Relaxed structures from a DFT study of an ordered monolayer of the phosphonic acid C12H27O3P (R-PO(OH)2 → RPO3* + H2, R = dodecyl) on bare Mo(110)

They can include metastable forms, forms that only their symmetry keeps from distorting, and reference structures, such as a clean host or a free molecule. Many lattices were held, and may come from another functional. Learned potentials proposed many of the starting structures, and made any amorphous part.

A slab (12 C, 25 H, 12 Mo, 3 O and 1 P atoms), relaxed in rev-vdW-DF2 with the first 6 atoms held:
53
Lattice="0.9076 5.1342 0 -3.6304 2.5671 0 0 0 42" pbc="T T F"
Mo -1.815 1.284 1
Mo -2.723 3.851 1
Mo 0 3.851 1
Mo 0 0 3.223
Mo -0.908 2.567 3.223
Mo -1.815 5.134 3.223
Mo -2.737 3.841 5.435
Mo -0.003 3.862 5.429
Mo -1.816 1.285 5.477
Mo -0.889 2.571 7.517
Mo -1.822 5.157 7.534
Mo 0.891 5.092 7.953
O -0.863 5.013 9.43
O -0.402 1.985 9.54
O -2.922 2.083 9.952
P -1.641 1.277 10.158
H -1.705 4.302 11.921
C -0.484 6.088 11.906
H -0.415 0.446 11.976
H -1.3 1.928 12.421
H -2.569 5.757 12.422
C -1.6 5.229 12.515
C -1.323 4.894 13.982
H -2.543 3.105 14.063
H -0.352 4.366 14.058
H 0.245 2.007 14.562
C -2.414 4.045 14.635
H -1.197 5.832 14.558
C -2.125 3.714 16.099
H -1.153 3.186 16.171
H -2.433 7.058 16.197
H -0.553 0.827 16.691
H -1.994 4.655 16.668
C -3.211 2.867 16.763
C -2.917 2.544 18.228
H -1.943 2.019 18.3
H 0.41 3.319 18.337
H -2.787 3.488 18.792
H -0.435 4.79 18.825
C 0.538 4.266 18.898
H -1.82 5.994 20.436
C -2.793 6.519 20.364
H -0.373 2.16 20.489
H -2.661 7.467 20.921
C -0.243 3.111 21.043
H -1.217 3.633 20.969
C 0.056 2.803 22.512
H -2.603 4.846 22.581
H -1.176 1.006 22.653
H 0.187 3.751 23.064
C -1.032 1.964 23.18
H -2.001 2.49 23.171
H -0.785 1.737 24.229

A slab (12 C, 25 H, 12 Mo, 3 O and 1 P atoms), relaxed in rev-vdW-DF2 with the first 6 atoms held:
53
Lattice="0.9076 5.1342 0 -3.6304 2.5671 0 0 0 42" pbc="T T F"
Mo -1.815 1.284 1
Mo -2.723 3.851 1
Mo 0 3.851 1
Mo 0 0 3.223
Mo -0.908 2.567 3.223
Mo -1.815 5.134 3.223
Mo -2.736 3.846 5.431
Mo -0.001 3.861 5.431
Mo -1.815 1.284 5.483
Mo -0.906 2.569 7.523
Mo -1.827 5.141 7.52
Mo 0.904 5.125 7.975
O -0.892 4.908 9.441
O -0.381 1.822 9.492
O -1.979 7.163 9.974
P -1.642 1.17 10.157
H -1.683 4.217 11.945
C -0.458 6 11.906
H -0.391 0.354 11.973
H -1.269 1.844 12.411
H -2.544 5.679 12.428
C -1.577 5.152 12.528
C -1.303 4.833 13.999
H -2.516 3.04 14.087
H -0.33 4.31 14.085
H 0.264 1.942 14.572
H -1.185 5.777 14.566
C -2.394 3.985 14.653
C -2.111 3.664 16.121
H -1.138 3.14 16.201
H -2.417 7.007 16.219
H -0.54 0.776 16.708
H -1.986 4.609 16.685
C -3.198 2.818 16.784
C -2.907 2.497 18.25
H -1.935 1.97 18.325
H 0.412 3.276 18.355
H -2.778 3.442 18.813
H -0.427 4.75 18.847
C 0.544 4.221 18.918
C -2.788 6.469 20.384
H -0.375 2.115 20.5
H -1.817 5.941 20.453
H -2.653 7.415 20.944
H -1.213 3.589 20.988
C -0.241 3.062 21.06
C 0.058 2.745 22.526
H -2.601 4.787 22.593
H -1.176 0.949 22.653
H 0.188 3.69 23.086
C -1.031 1.902 23.189
H -1.999 2.429 23.186
H -0.782 1.664 24.235

A slab (12 C, 25 H, 12 Mo, 3 O and 1 P atoms), relaxed in rev-vdW-DF2 with the first 6 atoms held:
53
Lattice="0.9076 5.1342 0 -3.6304 2.5671 0 0 0 42" pbc="T T F"
Mo -1.815 1.284 1
Mo -2.723 3.851 1
Mo 0 3.851 1
Mo 0 0 3.223
Mo -0.908 2.567 3.223
Mo -1.815 5.134 3.223
Mo 0.005 3.848 5.45
Mo -2.722 3.851 5.426
Mo -0.908 6.417 5.426
Mo -1.796 5.119 7.626
Mo -0.911 2.578 7.655
Mo 0.897 5.136 7.651
O -0.749 2.758 9.685
O 0.776 4.922 9.67
O -1.878 5.184 9.683
P 0.554 3.462 10.175
C 0.501 3.541 11.97
H -2.802 2.744 12.066
H -0.469 4.013 12.215
H -3.171 5.073 12.355
H -1.014 6.386 12.386
C -1.972 6.904 12.584
C -2.168 7.12 14.086
H -1.882 3.786 14.207
H 0.486 5.049 14.252
H -0.997 2.312 14.615
H -2.242 6.139 14.598
C -1.975 2.819 14.741
C -2.227 3.087 16.225
H -3.205 3.595 16.341
H -1.027 4.885 16.339
H -2.327 2.124 16.762
H -0.162 3.414 16.794
C -1.139 3.93 16.889
C -1.417 4.226 18.363
H -1.118 0.886 18.477
H -2.393 4.743 18.454
H -1.533 3.272 18.914
H 0.642 4.549 18.95
C -0.332 5.069 19.032
C -0.623 5.375 20.501
H -0.32 2.031 20.624
H -1.597 5.898 20.58
H -3.105 3.125 21.1
H -0.751 4.424 21.055
C -0.448 1.081 21.178
C -0.742 1.389 22.647
H -1.714 1.912 22.72
H 0.488 3.187 22.782
H 0.038 5.574 23.201
C 0.347 2.229 23.311
H -2.313 4.272 23.298
H 0.103 2.458 24.36

A slab (24 C, 50 H, 28 Mo, 6 O and 2 P atoms), relaxed in rev-vdW-DF2 with the first 14 atoms held:
110
Lattice="-9.076 2.5671 0 -0.9076 -5.1342 0 0 0 42" pbc="T T F"
Mo -2.723 -3.851 1
Mo -9.076 -1.284 1
Mo -6.353 -1.284 1
Mo -3.63 -1.284 1
Mo -0.908 -1.284 1
Mo -7.261 1.283 1
Mo -4.538 1.284 1
Mo -7.261 -2.567 3.223
Mo -4.538 -2.567 3.223
Mo -1.815 -2.567 3.223
Mo -8.168 0 3.223
Mo -5.446 0 3.223
Mo -2.723 0 3.223
Mo 0 0 3.223
Mo -5.456 -3.842 5.449
Mo -2.71 -3.842 5.441
Mo -9.068 -1.302 5.423
Mo -6.355 -1.271 5.458
Mo -3.639 -1.278 5.467
Mo -0.908 -1.298 5.451
Mo -7.276 1.288 5.459
Mo -7.248 -2.653 7.638
Mo -1.776 -2.607 7.596
Mo -4.528 -2.538 7.642
Mo -5.478 -0.032 7.62
Mo -2.717 0.066 7.573
Mo -0.951 -5.114 7.683
Mo -8.204 -0.021 7.656
O -3.02 -2.558 9.374
O -5.078 -1.174 9.472
O -7.334 -2.939 9.707
O -2.801 -0.034 9.738
O -7.996 0.14 9.701
O -8.964 2.495 9.747
P -3.624 -1.276 10.07
P -7.777 1.605 10.2
H -4.974 -3.346 11.535
C -3.671 -1.627 11.834
H -9.319 0.032 11.863
H -2.696 -2.107 12.037
C -7.723 1.496 11.991
H -6.811 0.911 12.204
C -4.822 -2.545 12.282
H -5.764 -1.967 12.3
H -8.476 -2.63 12.413
H -3.678 -0.668 12.379
C -8.954 0.792 12.58
H -0.696 -1.042 12.708
H -5.159 0.453 13.514
H -3.645 -3.827 13.557
H -1.151 -3.916 13.716
C -4.526 -3.162 13.654
H -7.797 -0.602 13.741
C -8.638 0.102 13.905
C -4.781 1.182 14.257
H -4.222 -2.367 14.364
H -6.537 -3.269 14.461
C -0.744 -3.233 14.489
H -8.27 0.841 14.643
H -1.565 -2.53 14.733
H -3.57 -0.266 15.31
H -5.991 -1.033 15.389
H -8.629 -2.173 15.472
C -4.403 0.431 15.535
H -1.063 -0.35 15.555
C -9.447 -1.471 15.73
C -5.562 -0.353 16.151
C -1.536 -4.82 16.329
H -4.909 -3.99 16.281
H -6.379 0.347 16.42
H -9.025 -0.794 16.498
H -2.346 -4.119 16.612
H -4.351 -1.868 17.108
H -6.765 -2.613 17.237
H -8.495 1.347 17.254
H -1.831 -1.96 17.402
C -5.162 -1.164 17.382
C -0.224 -0.517 17.544
C -6.321 -1.945 18.001
H -4.727 -0.489 18.144
C -1.379 -1.299 18.166
H -9.761 -2.421 18.31
H -7.128 -1.241 18.286
H -2.181 -0.595 18.466
H -5.111 -3.476 18.937
H -9.23 -0.266 19.07
H -6.609 0.914 19.1
C -5.914 -2.768 19.222
H -2.553 -3.583 19.272
C -0.952 -2.128 19.376
C -6.164 1.594 19.853
C -2.095 -2.907 20.022
H -5.466 -2.099 19.982
H -7.877 -2.832 20.129
H -0.491 -1.463 20.13
H -2.898 -2.205 20.321
H -4.955 0.08 20.808
H -0.859 -4.424 20.938
H -7.384 -0.659 21.001
C -5.756 0.791 21.087
C -1.659 -3.722 21.24
H -2.374 -0.041 21.16
C -6.921 0.034 21.722
H -5.306 1.475 21.831
C -2.808 -4.493 21.885
H -1.199 -3.044 21.984
H -7.708 0.73 22.059
H -3.59 -3.806 22.248
H -6.599 -0.555 22.595
H -1.56 0.038 22.741

A slab (24 C, 50 H, 28 Mo, 6 O and 2 P atoms), relaxed in rev-vdW-DF2 with the first 14 atoms held:
110
Lattice="-9.076 2.5671 0 -0.9076 -5.1342 0 0 0 42" pbc="T T F"
Mo -2.723 -3.851 1
Mo -9.076 -1.284 1
Mo -6.353 -1.284 1
Mo -3.63 -1.284 1
Mo -0.908 -1.284 1
Mo -7.261 1.283 1
Mo -4.538 1.284 1
Mo -7.261 -2.567 3.223
Mo -4.538 -2.567 3.223
Mo -1.815 -2.567 3.223
Mo -8.168 0 3.223
Mo -5.446 0 3.223
Mo -2.723 0 3.223
Mo 0 0 3.223
Mo -2.715 -3.853 5.445
Mo -9.063 -1.288 5.434
Mo -6.357 -1.267 5.428
Mo -4.557 1.279 5.436
Mo -3.623 -1.282 5.46
Mo -0.902 -1.292 5.474
Mo -7.276 1.292 5.465
Mo -4.568 -2.635 7.543
Mo -1.748 -2.553 7.61
Mo -5.447 0.011 7.605
Mo -2.745 -0.022 7.637
Mo -0.96 -5.017 7.665
Mo -7.259 -2.566 7.662
Mo -8.088 -0.002 7.696
O -2.223 -1.407 9.397
O -4.317 -0.061 9.462
O -7.359 -2.821 9.691
O -4.462 -2.612 9.682
O -9.876 -2.503 9.735
O -8.017 0.268 9.777
P -3.665 -1.361 10.047
P -7.797 1.743 10.23
H -1.921 0.322 11.601
H -7.316 -1.562 11.849
C -3.437 -1.224 11.814
C -7.727 1.862 12.043
H -2.817 -2.099 12.081
H -3.484 0.908 12.19
H -4.42 -1.365 12.295
C -2.763 0.075 12.276
H -6.516 -3.02 12.426
H -8.681 2.324 12.352
C -7.444 -2.426 12.527
H -7.704 0.844 12.47
H -1.822 -3.505 13.636
H -1.481 -0.859 13.741
H -6.084 -0.4 13.664
C -2.258 -0.069 13.713
C -7.598 -1.916 13.961
H -8.485 -1.254 14.012
C -2.598 -3.919 14.312
H -3.396 -3.152 14.365
C -6.364 -1.145 14.436
H -3.079 -0.436 14.358
H -5.504 -1.841 14.508
H -7.803 -2.755 14.655
H -4.963 1.009 15.402
H -1.166 -4.854 15.634
C -1.997 -4.125 15.702
H -0.757 -2.351 15.667
H -7.388 0.293 15.682
C -6.545 -0.421 15.769
C -5.289 0.328 16.215
C -1.488 -2.836 16.344
H -2.753 -4.591 16.363
H -2.326 -2.118 16.444
H -4.46 -0.395 16.352
H -6.841 -1.145 16.553
H -4.776 -2.603 17.112
H -7.202 -3.27 17.359
C -5.474 1.133 17.5
H -9.081 -1.206 17.609
C -0.842 -3.054 17.711
H -8.667 1.277 17.682
C -5.114 -3.265 17.934
H -4.297 -3.999 18.083
H -5.808 0.461 18.314
H -1.572 -3.54 18.388
C -0.329 -1.768 18.355
H -1.163 -1.045 18.449
H -3.688 -1.042 18.822
H -6.107 -1.709 19.062
C -5.291 -2.444 19.21
C -4.021 -1.711 19.64
H -7.952 -0.162 19.639
H -8.37 -2.834 19.71
C -8.772 0.578 19.728
H -3.202 -2.444 19.781
H -5.627 -3.107 20.031
H -9.953 -2.528 20.43
H -0.442 -2.453 20.402
C -8.233 1.856 20.369
H -2.553 0.491 20.543
H -5.008 -0.163 20.775
C -4.193 -0.897 20.922
C -2.917 -0.172 21.347
H -2.11 -0.891 21.571
H -4.531 -1.566 21.735
H -6.835 0.885 21.702
H -7.231 -1.761 21.768
C -7.644 1.637 21.763
H -3.076 0.445 22.245
C -8.017 -2.213 22.394
H -8.417 1.194 22.418
H -8.819 -1.464 22.506
H -7.589 -2.397 23.392

A slab (24 C, 50 H, 28 Mo, 6 O and 2 P atoms), relaxed in rev-vdW-DF2 with the first 14 atoms held:
110
Lattice="-9.076 2.5671 0 -0.9076 -5.1342 0 0 0 42" pbc="T T F"
Mo -2.723 -3.851 1
Mo -9.076 -1.284 1
Mo -6.353 -1.284 1
Mo -3.63 -1.284 1
Mo -0.908 -1.284 1
Mo -7.261 1.283 1
Mo -4.538 1.284 1
Mo -7.261 -2.567 3.223
Mo -4.538 -2.567 3.223
Mo -1.815 -2.567 3.223
Mo -8.168 0 3.223
Mo -5.446 0 3.223
Mo -2.723 0 3.223
Mo 0 0 3.223
Mo -2.712 -3.855 5.448
Mo -9.067 -1.288 5.434
Mo -6.357 -1.265 5.427
Mo -4.556 1.277 5.435
Mo -3.621 -1.282 5.459
Mo -0.902 -1.291 5.476
Mo -7.276 1.294 5.462
Mo -4.567 -2.634 7.533
Mo -7.258 -2.559 7.647
Mo -1.744 -2.552 7.616
Mo -5.442 0.014 7.603
Mo -2.741 -0.025 7.642
Mo -0.961 -5.012 7.683
Mo -8.087 0.007 7.692
O -2.224 -1.421 9.411
O -4.319 -0.076 9.468
O -7.334 -2.794 9.672
O -4.467 -2.631 9.665
O -9.856 -2.498 9.774
O -7.982 0.279 9.756
P -3.673 -1.382 10.046
P -7.76 1.751 10.225
H -1.931 0.246 11.592
H -7.199 -1.623 11.825
C -3.465 -1.278 11.818
C -7.541 1.752 12.017
H -2.873 -2.175 12.075
H -6.824 0.93 12.192
H -4.456 -1.399 12.29
C -2.75 -0.007 12.293
H -3.457 0.842 12.267
H -8.487 1.46 12.506
C -7.88 -2.064 12.574
H -8.696 -1.332 12.713
H -1.741 -3.649 13.514
H -6.289 -2.989 13.699
H -1.422 -1.014 13.657
H -5.941 -0.466 13.707
C -2.173 -0.2 13.695
C -7.117 -2.275 13.887
C -2.428 -4.08 14.269
H -2.962 -0.556 14.385
H -3.203 -3.309 14.452
C -6.539 -0.989 14.48
H -7.769 -2.765 14.636
H -7.362 -0.295 14.739
H -9.923 -2.512 15.344
H -4.82 -1.893 15.429
H -9.514 0.006 15.386
H -4.545 0.628 15.532
C -1.649 -4.345 15.555
C -5.658 -1.222 15.708
C -1.035 -3.084 16.159
C -5.093 0.065 16.312
H -1.402 0.306 16.3
H -1.844 -2.38 16.44
H -6.232 -1.771 16.48
H -5.928 0.722 16.624
H -8.41 -1.479 17.082
H -3.33 -0.835 17.184
H -8.079 1.033 17.217
H -3.958 -3.465 17.337
C -9.23 -0.793 17.375
C -4.166 -0.18 17.503
C -8.639 0.472 17.991
C -4.504 -4.034 18.114
H -0.74 -3.904 18.141
H -0.386 -1.424 18.307
H -4.708 -0.75 18.282
H -5.336 -3.379 18.438
H -6.895 -0.463 18.863
H -1.838 0.181 18.974
H -7.502 -3.097 19.052
H -2.426 -2.465 19.157
C -7.725 0.196 19.184
C -3.575 -4.295 19.3
C -7.154 1.463 19.817
C -2.997 -3.025 19.923
H -8.284 -0.376 19.948
H -3.213 0.267 20.075
H -7.987 2.121 20.132
H -3.825 -2.358 20.231
H -5.41 0.541 20.699
H -1.272 -3.967 20.82
H -6.046 -2.066 20.908
H -0.943 -1.451 21.011
C -6.247 1.192 21.017
C -2.098 -3.299 21.129
C -6.605 -2.664 21.647
C -1.524 -2.026 21.75
H -6.809 0.615 21.773
H -2.671 -3.86 21.89
H -7.423 -2.03 22.03
H -2.329 -1.369 22.119
H -5.926 -2.88 22.488
H -0.86 -2.25 22.6

A slab (12 C, 25 H, 16 Mo, 3 O and 1 P atoms), relaxed in rev-vdW-DF2 with the first 8 atoms held:
57
Lattice="5.4456 0 0 -1.8152 5.1342 0 0 0 42" pbc="T T F"
Mo 0.908 1.284 1
Mo 3.63 1.284 1
Mo 0 3.851 1
Mo 2.723 3.851 1
Mo 0 0 3.223
Mo 2.723 0 3.223
Mo -0.908 2.567 3.223
Mo 1.815 2.567 3.223
Mo 3.639 1.295 5.41
Mo 0.906 1.288 5.475
Mo -0.003 3.846 5.471
Mo 2.726 3.852 5.474
Mo 2.755 0.058 7.631
Mo 1.832 2.483 7.592
Mo 3.551 5.11 7.6
Mo -0.908 2.576 7.672
O 0.568 2.497 9.413
O 3.964 3.921 9.473
O 0.824 5.033 9.792
P -0.032 3.799 10.087
H 4.737 1.387 11.342
C -0.14 3.431 11.839
C 4.53 2.134 12.13
H 3.443 2.327 12.08
H 0.91 3.329 12.171
H -0.563 4.303 12.368
H 2.543 4.666 12.967
H 0.57 1.379 13.494
C -0.526 1.549 13.488
C 4.216 0.234 13.812
H 3.123 0.402 13.885
H -0.719 2.285 14.292
H 2.315 2.703 14.609
H -1.444 4.547 15.009
C 2.911 4.725 15.101
C 2.216 3.412 15.455
H 1.129 3.59 15.573
H 4.612 0.304 15.94
H 2.148 0.743 16.26
H 3.852 2.579 16.598
C 2.767 2.766 16.725
C 2.071 1.459 17.102
H 0.987 1.646 17.239
H 2.684 3.481 17.566
H 0.199 3.926 17.939
H 3.722 0.628 18.226
C 2.64 0.821 18.369
C 0.129 4.655 18.77
H -0.953 4.846 18.912
H 2.572 1.544 19.204
H 0.057 1.986 19.639
H 1.782 3.84 19.897
C 0.702 4.032 20.043
C -0.005 2.737 20.444
H 4.371 2.917 20.644
H 0.633 4.766 20.867
H 0.436 2.295 21.351

A slab (12 C, 25 H, 16 Mo, 3 O and 1 P atoms), relaxed in rev-vdW-DF2 with the first 8 atoms held:
57
Lattice="-5.4456 0 0 -0.9076 -5.1342 0 0 0 42" pbc="T T F"
Mo -5.446 -3.851 1
Mo -2.723 -3.851 1
Mo -3.63 -1.284 1
Mo -0.908 -1.284 1
Mo -4.538 -2.567 3.223
Mo -1.815 -2.567 3.223
Mo -2.723 0 3.223
Mo 0 0 3.223
Mo -3.637 -1.303 5.449
Mo -0.906 -1.275 5.437
Mo -5.452 -3.84 5.465
Mo -2.72 -3.847 5.477
Mo -6.299 -5.128 7.633
Mo -4.586 -2.467 7.625
Mo -2.741 -0.041 7.563
Mo -1.779 -2.582 7.657
O -1.264 -3.983 9.445
O -3.307 -2.554 9.412
O -3.584 -5.067 9.76
P -2.715 -3.855 10.069
H -0.83 -2.238 11.253
C -2.447 -3.589 11.823
C -1.52 -2.389 12.104
H -1.979 -4.525 12.175
H -2.13 -1.471 12.17
H -3.422 -3.499 12.331
H -4.577 -1.211 12.791
H -5.545 -3.526 13.254
C -0.691 -2.597 13.373
C -5.193 -1.436 13.687
H -0.342 -0.525 13.888
H -1.359 -2.774 14.239
H -2.725 -0.301 14.353
H -3.675 -2.613 14.688
C -4.283 -1.708 14.885
C -3.36 -0.539 15.23
H -4.878 -4.769 15.418
H -4.907 -1.951 15.768
H -1.821 -4.527 15.934
H -1.858 -1.712 16.26
C -2.47 -0.808 16.444
C -2.46 -4.774 16.805
H -3.073 -3.872 16.995
H -3.111 -1.051 17.315
H -5.458 -3.642 17.511
H -5.503 -0.822 17.827
C -1.573 -5.052 18.019
C -6.095 -3.89 18.383
H -1.256 -2.986 18.582
H -1.304 -0.163 18.891
H -3.639 -2.741 19.09
H -4.598 -5.079 19.392
C -5.203 -4.176 19.592
C -4.284 -3.007 19.945
H -4.867 -2.111 20.21
H -5.84 -4.423 20.462
H -3.626 -3.244 20.796

A slab (12 C, 25 H, 16 Mo, 3 O and 1 P atoms), relaxed in rev-vdW-DF2 with the first 8 atoms held:
57
Lattice="5.4456 0 0 -1.8152 5.1342 0 0 0 42" pbc="T T F"
Mo 0.908 1.284 1
Mo 3.63 1.284 1
Mo 0 3.851 1
Mo 2.723 3.851 1
Mo 0 0 3.223
Mo 2.723 0 3.223
Mo -0.908 2.567 3.223
Mo 1.815 2.567 3.223
Mo 0.913 1.295 5.411
Mo 3.63 1.286 5.473
Mo 0.005 3.848 5.476
Mo 2.718 3.844 5.471
Mo 0.034 0.045 7.632
Mo 4.531 2.485 7.605
Mo 0.818 5.121 7.59
Mo 1.832 2.56 7.671
O 1.244 3.908 9.388
O 3.284 2.479 9.504
O 3.532 5.03 9.789
P 2.664 3.803 10.09
H 0.619 4.987 11.513
C 2.287 3.638 11.839
H 1.774 2.664 11.937
C 1.365 4.782 12.302
H 3.772 0.575 12.416
H 3.223 3.584 12.422
H 0.776 0.627 13.142
H 0.069 3.505 13.463
C 0.621 4.457 13.598
C 1.452 0.423 13.998
H 2.005 1.365 14.177
H 1.339 4.276 14.422
H 4.409 1.398 14.769
H 3.692 4.274 15.05
C 0.618 0.081 15.232
C -0.365 1.185 15.624
H 0.193 2.124 15.81
H -0.523 5.004 16.086
H 2.592 2.174 16.408
H 1.863 5.041 16.669
C 4.241 0.843 16.855
C 3.267 1.951 17.259
H 3.831 2.885 17.447
H 4.915 0.622 17.706
H 0.781 2.938 18.054
H 1.867 0.67 18.3
C 2.43 1.604 18.491
C 1.457 2.709 18.902
H 2.019 3.642 19.1
H 3.106 1.379 19.339
H -1.033 3.714 19.699
H 0.06 1.42 19.936
C 0.619 2.355 20.132
C -0.352 3.465 20.532
H 0.189 4.387 20.801
H 1.295 2.13 20.978
H -0.972 3.176 21.395
